Relaxed structures: In0.6875Ga0.3125As/In0.375Al0.375Ga0.25As on In0.5Al0.5As(001)

Each layer is strained to the substrate's lattice, and an alloy is one quasirandom cell.

Bulk In0.375Al0.375Ga0.25As, strained in its (001) plane (6 Al, 16 As, 4 Ga and 6 In atoms), relaxed in r2SCAN+rVV10:
32
Lattice="8.3099 0 0 0 8.3099 0 0 0 11.5119" pbc="T T T"
Ga 4.175 0.021 0.649
In 8.285 0.017 0.645
Al 4.177 4.139 0.65
In 8.283 4.139 0.642
As 2.183 4.156 2.041
As 2.172 0.001 2.069
As 6.123 4.058 2.139
As 6.136 0.093 2.16
In 2.126 2.094 3.625
Ga 6.176 2.09 3.626
In 2.135 6.218 3.624
In 6.183 6.218 3.624
As 8.213 2.174 5.037
As 0.004 6.133 5.125
As 4.248 2.079 5.178
As 4.16 6.235 5.268
In 8.299 0.019 6.546
Al 8.294 4.135 6.542
Al 4.17 0.017 6.557
Al 4.169 4.14 6.556
As 2.089 4.139 7.916
As 6.219 4.154 7.933
As 2.187 0.01 8.001
As 6.13 0 8.013
Al 2.122 2.09 9.322
Ga 6.182 2.091 9.327
Al 2.125 6.216 9.326
Ga 6.187 6.218 9.331
As 8.308 2.076 10.57
As 8.303 6.234 10.597
As 4.153 2.093 10.763
As 4.17 6.221 10.788

A superlattice of the two layers (7 Al, 48 As, 12 Ga and 29 In atoms), relaxed in r2SCAN:
96
Lattice="8.3099 0 0 0 8.3099 0 0 0 35.3641" pbc="T T T"
In 8.291 4.116 0.726
Ga 4.175 0.029 0.813
In 8.294 0.026 0.8
In 4.172 4.124 0.786
As 2.185 0.035 2.252
As 6.128 0.023 2.282
As 2.061 4.128 2.285
As 6.249 4.135 2.316
In 2.119 6.233 3.812
In 6.2 6.233 3.82
In 2.116 2.083 3.878
In 6.197 2.081 3.89
As 8.307 6.246 5.321
As 0.004 2.072 5.393
As 4.169 6.132 5.437
As 4.154 2.186 5.508
Ga 4.171 4.187 6.931
In 8.289 4.186 6.916
In 4.175 8.289 6.908
In 8.287 8.286 6.912
As 6.129 4.16 8.437
As 2.178 4.256 8.353
As 2.076 8.214 8.417
As 6.23 0.002 8.5
In 2.104 2.09 9.821
Ga 6.195 2.083 9.829
Ga 2.113 6.23 9.81
Ga 6.205 6.232 9.818
As 0.006 6.203 11.115
As 8.21 2.105 11.213
As 4.158 6.315 11.21
As 4.246 1.991 11.307
In 4.173 4.182 12.723
Ga 4.176 8.281 12.694
In 8.299 8.28 12.704
In 8.295 4.185 12.766
As 2.195 8.29 14.141
As 6.124 8.276 14.165
As 2.103 4.17 14.279
As 6.211 4.178 14.308
In 2.15 2.036 15.755
In 6.169 2.032 15.758
In 2.156 6.27 15.818
In 6.171 6.271 15.822
As 0.004 2.043 17.208
As 8.309 6.263 17.277
As 4.16 2.06 17.43
As 4.177 6.252 17.501
Ga 4.173 0.03 18.842
In 8.29 0.026 18.826
Al 4.173 4.129 18.781
In 8.285 4.126 18.759
As 2.17 0.007 20.236
As 2.179 4.147 20.162
As 6.139 0.1 20.322
As 6.125 4.05 20.256
In 2.134 6.205 21.746
In 6.184 6.208 21.742
In 2.124 2.105 21.762
Ga 6.177 2.1 21.757
As 8.211 2.178 23.154
As 0.003 6.13 23.233
As 4.249 2.082 23.294
As 4.161 6.232 23.375
In 8.299 0.018 24.643
Al 8.293 4.138 24.638
Al 4.17 0.016 24.655
Al 4.168 4.142 24.651
As 2.088 4.14 25.989
As 6.22 4.156 26.004
As 2.186 0.009 26.088
As 6.13 8.309 26.1
Al 2.119 2.099 27.386
Ga 6.183 2.102 27.39
Al 2.122 6.207 27.389
Ga 6.187 6.207 27.397
As 8.307 2.096 28.623
As 8.302 6.213 28.648
As 4.152 2.108 28.807
As 4.167 6.204 28.833
Ga 4.173 0.018 30.153
In 8.283 0.013 30.161
Al 4.174 4.139 30.222
In 8.283 4.138 30.23
As 2.176 8.308 31.547
As 6.126 0.085 31.639
As 2.187 4.159 31.624
As 6.114 4.058 31.717
In 2.128 2.046 33.137
Ga 6.167 2.038 33.133
In 2.142 6.266 33.147
In 6.175 6.258 33.147
As 8.206 2.047 34.503
As 0.004 6.249 34.614
As 4.247 1.972 34.668
As 4.159 6.339 34.782
